Relaxed surfaces of ZrLiTe2 (P-3m1)

Miller indices refer to the conventional cell with roughly a = 4.0 Å, c = 7.1 Å. A slab's termination, or an adsorbate's site, needn't be the most stable one. Unless it was free, the lattice is the bulk crystal's, which may come from another functional.

A (0001) slab (4 Li, 8 Te and 4 Zr atoms), relaxed in r2SCAN+D4:
16
Lattice="4.0201 0 0 0 6.963 0 0 0 29.1896" pbc="T T F"
Li 0 0.015 7.979
Te 0 4.615 9.209
Te 2.01 1.193 9.283
Zr 2.01 3.562 11.034
Zr 0 6.882 11.078
Te 0 2.322 12.792
Te 2.01 5.799 12.891
Li 0 0.056 14.617
Li 2.01 3.426 14.572
Te 0 4.645 16.299
Te 2.01 1.159 16.398
Zr 2.01 3.562 18.112
Zr 0 6.883 18.155
Te 0 2.289 19.907
Te 2.01 5.83 19.981
Li 2.01 3.466 21.211

A (0001) slab (2 Li, 4 Te and 2 Zr atoms), relaxed in r2SCAN+D4 with the first 4 atoms held:
8
Lattice="4.0201 0 0 -2.0101 3.4815 0 0 0 27.4337" pbc="T T F"
Zr 0 0 11.047
Te 0 2.321 12.839
Li 0 0 14.595
Te 2.01 1.161 16.351
Li 0 0 7.879
Te 2.01 1.161 9.201
Zr 0 0 18.174
Te 0 2.321 19.907

A (01-12) slab (5 Li, 10 Te and 5 Zr atoms), relaxed in r2SCAN+D4 with the first 4 atoms held:
20
Lattice="4.0201 0 0 0 9.9408 0 0 0 25.7923" pbc="T T F"
Te 2.01 6.969 12.47
Zr 0 4.877 12.896
Li 2.01 9.848 12.896
Te 2.01 2.786 13.323
Te 2.01 2.113 7.426
Te 2.01 7.993 8.017
Li 2.01 5.051 8.105
Zr 0 0.183 8.225
Te 0 4.55 9.973
Li 0 7.424 10.207
Zr 2.01 2.447 10.406
Te 0 0.354 10.972
Te 0 9.4 14.82
Zr 2.01 7.308 15.387
Li 0 2.331 15.586
Te 0 5.205 15.82
Zr 0 9.571 17.567
Li 2.01 4.704 17.687
Te 2.01 1.761 17.775
Te 2.01 7.642 18.366

A (01-13) slab (12 Li, 24 Te and 12 Zr atoms), relaxed in r2SCAN+D4 with the first 22 atoms held:
48
Lattice="8.0402 0 0 -2.0101 12.6264 0 0 0 26.7377" pbc="T T F"
Te 0 10.66 11.264
Te 4.02 10.66 11.264
Li 0 7.753 11.413
Li 4.02 7.753 11.413
Te 0 4.847 11.561
Te 4.02 4.847 11.561
Zr 2.01 2.88 12.391
Zr 6.03 2.88 12.391
Te 0 0.913 13.221
Te 4.02 0.913 13.221
Li 2.01 10.633 13.369
Li 6.03 10.633 13.369
Te 2.01 7.726 13.517
Te 6.03 7.726 13.517
Zr 0 5.76 14.347
Zr 4.02 5.76 14.347
Te 2.01 3.793 15.177
Te 6.03 3.793 15.177
Li 2.01 0.887 15.325
Li 6.03 0.887 15.325
Te 0 10.606 15.473
Te 4.02 10.606 15.473
Te 2.008 11.617 7.581
Te 6.029 11.563 7.563
Li -0.001 1.626 7.735
Zr 0.039 9.837 8.664
Zr 3.978 9.837 8.663
Te 6.029 7.752 8.909
Te 2.009 7.722 8.981
Te 2.027 2.031 9.532
Te 6.014 2.038 9.53
Li 2.017 4.965 9.674
Li 6.023 5.017 9.667
Zr -0.004 0.066 10.426
Zr 4.025 0.068 10.388
Zr 2.014 8.574 16.312
Zr 6.026 8.572 16.35
Li 4.027 3.623 17.071
Li -0.007 3.675 17.064
Te -0.017 6.609 17.206
Te 4.036 6.601 17.207
Te 0.001 0.918 17.757
Te 4.021 0.888 17.829
Zr -0.039 11.429 18.074
Zr 4.062 11.429 18.075
Li 2.011 7.014 19.002
Te 6.032 9.649 19.156
Te 2.011 9.703 19.175

A (10-10) slab (3 Li, 6 Te and 3 Zr atoms), relaxed in r2SCAN+D4 with the first 4 atoms held:
12
Lattice="4.0201 0 0 0 7.0948 0 0 0 24.2841" pbc="T T F"
Te 2.01 5.303 10.982
Zr 0 0 12.142
Li 0 3.547 12.142
Te 2.01 1.792 13.303
Te 0 5.809 7.347
Li 2.01 3.939 8.434
Zr 2.01 0.035 8.964
Te 0 1.979 9.756
Te 0 5.116 14.528
Zr 2.01 7.06 15.32
Li 2.01 3.156 15.85
Te 0 1.286 16.937
